Relaxed structures: P63mc InN(11-20) on Fm-3m SrF2(110)

2 cells of InN(11-20) on 3 of SrF2(110), with [0001] along [001]; the film is strained by +0.9% and −0.1% in the plane and −0.2% along its normal. The learned potential PET-MAD placed the film on the substrate, for up to three pairs of terminations. DFT then relaxed up to 6 Å on each side of the interface, with the rest of the substrate held and the rest of the film rigid, and the same atoms of each slab alone.

The interface (54 F, 52 In, 52 N and 27 Sr atoms), relaxed in r2SCAN+rVV10:
185
Lattice="0 5.7739 0 -12.2482 0 0 0 0 53.76" pbc="T T F"
F -10.206 1.354 6.918
F -6.123 1.354 6.918
F -2.04 1.354 6.918
F -10.206 4.419 6.911
F -6.123 4.419 6.911
F -2.04 4.419 6.911
Sr -8.166 0 7.046
Sr -4.083 0 7.046
Sr 0 0 7.046
Sr -10.208 2.887 8.87
Sr -6.125 2.887 8.87
Sr -2.042 2.887 8.87
F -8.165 1.447 8.958
F -4.082 1.447 8.958
F 0.001 1.447 8.958
F -8.165 4.326 8.957
F -4.082 4.326 8.957
F 0.001 4.326 8.957
Sr -8.166 0 10.995
Sr -4.083 0 10.995
Sr -0.001 0 10.995
F -10.207 1.446 10.961
F -6.124 1.446 10.961
F -2.041 1.446 10.961
F -10.206 4.326 10.959
F -6.123 4.326 10.959
F -2.041 4.326 10.959
F -8.165 1.444 13.016
F -4.083 1.444 13.016
F 0 1.444 13.016
Sr -10.207 2.887 13.016
Sr -6.124 2.887 13.016
Sr -2.041 2.887 13.016
F -8.165 4.33 13.016
F -4.083 4.33 13.016
F 0 4.33 13.016
Sr -8.165 0 15.058
Sr -4.083 0 15.058
Sr 0 0 15.058
F -10.207 1.444 15.058
F -6.124 1.444 15.058
F -2.041 1.444 15.058
F -10.207 4.33 15.058
F -6.124 4.33 15.058
F -2.041 4.33 15.058
F -8.165 1.444 17.099
F -4.083 1.444 17.099
F 0 1.444 17.099
Sr -10.207 2.887 17.099
Sr -6.124 2.887 17.099
Sr -2.041 2.887 17.099
F -8.165 4.33 17.099
F -4.083 4.33 17.099
F 0 4.33 17.099
Sr -12.229 0.016 19.132
F -2.019 1.421 19.125
F -10.18 1.482 19.143
F -6.055 4.292 19.145
F -2.072 4.318 19.141
F -10.228 4.356 19.129
Sr -4.096 5.752 19.119
Sr -8.163 0.002 19.151
F -6.155 1.433 19.163
F -8.021 4.3 21.024
F -4.091 1.372 21.096
Sr -2.031 2.798 21.132
F -12.119 1.521 21.157
Sr -6.151 2.795 21.227
Sr -10.159 3.039 21.175
F -0.148 4.342 21.166
F -8.239 1.49 21.272
F -4.089 4.2 21.298
F -10.12 4.98 22.518
F -2.075 1.149 22.814
Sr -12.235 0.059 23.101
F -5.893 1.076 23.084
Sr -3.895 5.565 23.181
Sr -8.231 0.357 23.374
F -7.21 3.957 23.58
F -1.81 4.226 23.705
F -10.369 1.571 23.918
N -4.951 4.575 25.534
N -7.242 1.586 25.629
N -0.925 1.615 25.569
N -11.199 4.644 25.56
In -6.886 3.653 25.67
In -0.851 3.699 25.68
In -11.215 0.952 25.9
In -5.355 0.806 25.97
In -1.965 0.938 27.289
In -3.979 3.847 27.316
In -10.142 3.898 27.274
N -8.065 4.54 27.294
N -1.962 4.542 27.342
In -8.145 0.941 27.44
N -4.014 1.674 27.367
N -10.11 1.744 27.496
N -0.981 1.672 29.117
In -7.071 3.847 29.119
In -0.934 3.85 29.121
N -5.019 4.55 29.114
N -11.134 4.568 29.125
In -5.011 0.949 29.176
In -11.195 0.963 29.191
N -7.043 1.673 29.155
In -8.081 0.968 30.898
In -1.957 0.968 30.898
N -10.12 1.68 30.898
N -3.996 1.68 30.898
In -10.122 3.856 30.898
In -3.998 3.856 30.898
N -8.079 4.566 30.898
N -1.955 4.566 30.898
In -11.143 0.968 32.665
In -5.019 0.968 32.665
N -7.058 1.68 32.665
N -0.934 1.68 32.665
In -7.06 3.856 32.665
In -0.936 3.856 32.665
N -11.142 4.566 32.665
N -5.017 4.566 32.665
In -8.081 0.968 34.432
In -1.957 0.968 34.432
N -10.12 1.68 34.432
N -3.996 1.68 34.432
In -10.122 3.856 34.431
In -3.998 3.856 34.431
N -8.079 4.566 34.431
N -1.955 4.566 34.431
In -11.143 0.968 36.198
In -5.019 0.968 36.198
N -7.058 1.68 36.199
N -0.934 1.68 36.199
In -7.06 3.856 36.198
In -0.936 3.856 36.198
N -11.142 4.566 36.198
N -5.017 4.566 36.198
In -8.081 0.968 37.965
In -1.957 0.968 37.965
N -10.12 1.68 37.965
N -3.996 1.68 37.965
In -10.122 3.856 37.965
In -3.998 3.856 37.965
N -8.079 4.566 37.965
N -1.955 4.566 37.965
In -11.143 0.968 39.732
In -5.019 0.968 39.732
N -7.058 1.68 39.732
N -0.934 1.68 39.732
In -7.06 3.856 39.732
In -0.936 3.856 39.732
N -11.142 4.566 39.732
N -5.017 4.566 39.732
In -8.081 0.968 41.499
In -1.957 0.968 41.499
N -10.12 1.68 41.499
N -3.996 1.68 41.499
In -10.122 3.856 41.498
In -3.998 3.856 41.498
N -8.079 4.566 41.498
N -1.955 4.566 41.498
In -11.153 0.957 43.233
In -5.029 0.957 43.233
In -7.049 3.844 43.234
In -0.925 3.844 43.234
N -7.069 1.669 43.273
N -0.945 1.669 43.273
N -11.133 4.556 43.274
N -5.008 4.556 43.274
N -10.13 1.679 45.026
N -4.006 1.679 45.026
N -8.073 4.565 45.026
N -1.949 4.565 45.026
In -8.109 0.961 45.067
In -1.985 0.961 45.067
In -10.094 3.848 45.069
In -3.97 3.848 45.069
In -11.35 0.824 46.56
In -5.226 0.824 46.56
In -6.854 3.709 46.559
In -0.73 3.709 46.559
N -7.1 1.683 46.809
N -0.976 1.683 46.809
N -11.105 4.572 46.809
N -4.981 4.572 46.809

The strained slab of P63mc InN(11-20) alone (52 In and 52 N atoms), relaxed in r2SCAN+rVV10:
104
Lattice="0 5.7739 0 -12.2482 0 0 0 0 34.56" pbc="T T F"
N -7.069 1.67 6.669
N -0.945 1.671 6.669
N -11.083 4.558 6.669
N -4.958 4.558 6.668
In -11.307 0.822 6.895
In -5.182 0.822 6.895
In -6.844 3.708 6.894
In -0.72 3.708 6.894
In -8.077 0.957 8.414
In -1.953 0.957 8.414
In -10.074 3.844 8.413
In -3.95 3.844 8.413
N -10.1 1.676 8.452
N -3.975 1.676 8.452
N -8.051 4.563 8.451
N -1.927 4.563 8.452
In -11.127 0.953 10.234
In -5.003 0.953 10.234
N -7.044 1.665 10.213
N -0.92 1.665 10.213
In -7.024 3.839 10.234
In -0.9 3.839 10.234
N -11.107 4.552 10.212
N -4.982 4.552 10.212
In -8.055 0.96 11.98
In -1.931 0.96 11.98
N -10.095 1.672 11.98
N -3.971 1.672 11.98
In -10.096 3.848 11.98
In -3.972 3.848 11.98
N -8.054 4.558 11.98
N -1.93 4.558 11.98
In -11.117 0.96 13.747
In -4.993 0.96 13.747
N -7.033 1.672 13.747
N -0.909 1.672 13.747
In -7.034 3.848 13.747
In -0.91 3.848 13.747
N -11.116 4.558 13.747
N -4.992 4.558 13.747
In -8.055 0.96 15.514
In -1.931 0.96 15.514
N -10.095 1.672 15.514
N -3.971 1.672 15.514
In -10.096 3.848 15.513
In -3.972 3.848 15.513
N -8.054 4.558 15.513
N -1.93 4.558 15.513
In -11.117 0.96 17.28
In -4.993 0.96 17.28
N -7.033 1.672 17.28
N -0.909 1.672 17.28
In -7.034 3.848 17.28
In -0.91 3.848 17.28
N -11.116 4.558 17.28
N -4.992 4.558 17.28
In -8.055 0.96 19.047
In -1.931 0.96 19.047
N -10.095 1.672 19.047
N -3.971 1.672 19.047
In -10.096 3.848 19.047
In -3.972 3.848 19.047
N -8.054 4.558 19.047
N -1.93 4.558 19.047
In -11.117 0.96 20.814
In -4.993 0.96 20.814
N -7.033 1.672 20.814
N -0.909 1.672 20.814
In -7.034 3.848 20.814
In -0.91 3.848 20.814
N -11.116 4.558 20.814
N -4.992 4.558 20.814
In -8.055 0.96 22.581
In -1.931 0.96 22.581
N -10.095 1.672 22.581
N -3.971 1.672 22.581
In -10.096 3.848 22.58
In -3.972 3.848 22.58
N -8.054 4.558 22.58
N -1.93 4.558 22.58
In -11.128 0.949 24.315
In -5.003 0.949 24.315
In -7.023 3.836 24.316
In -0.899 3.836 24.316
N -7.044 1.661 24.355
N -0.92 1.661 24.355
N -11.107 4.548 24.356
N -4.983 4.548 24.356
In -8.084 0.953 26.149
In -1.96 0.953 26.149
N -10.105 1.671 26.108
N -3.981 1.671 26.108
N -8.048 4.557 26.108
N -1.923 4.557 26.108
In -10.068 3.84 26.151
In -3.944 3.84 26.151
In -11.325 0.816 27.642
In -5.201 0.816 27.642
In -6.828 3.701 27.641
In -0.704 3.701 27.641
N -7.075 1.675 27.891
N -0.95 1.675 27.891
N -11.079 4.563 27.891
N -4.955 4.563 27.891
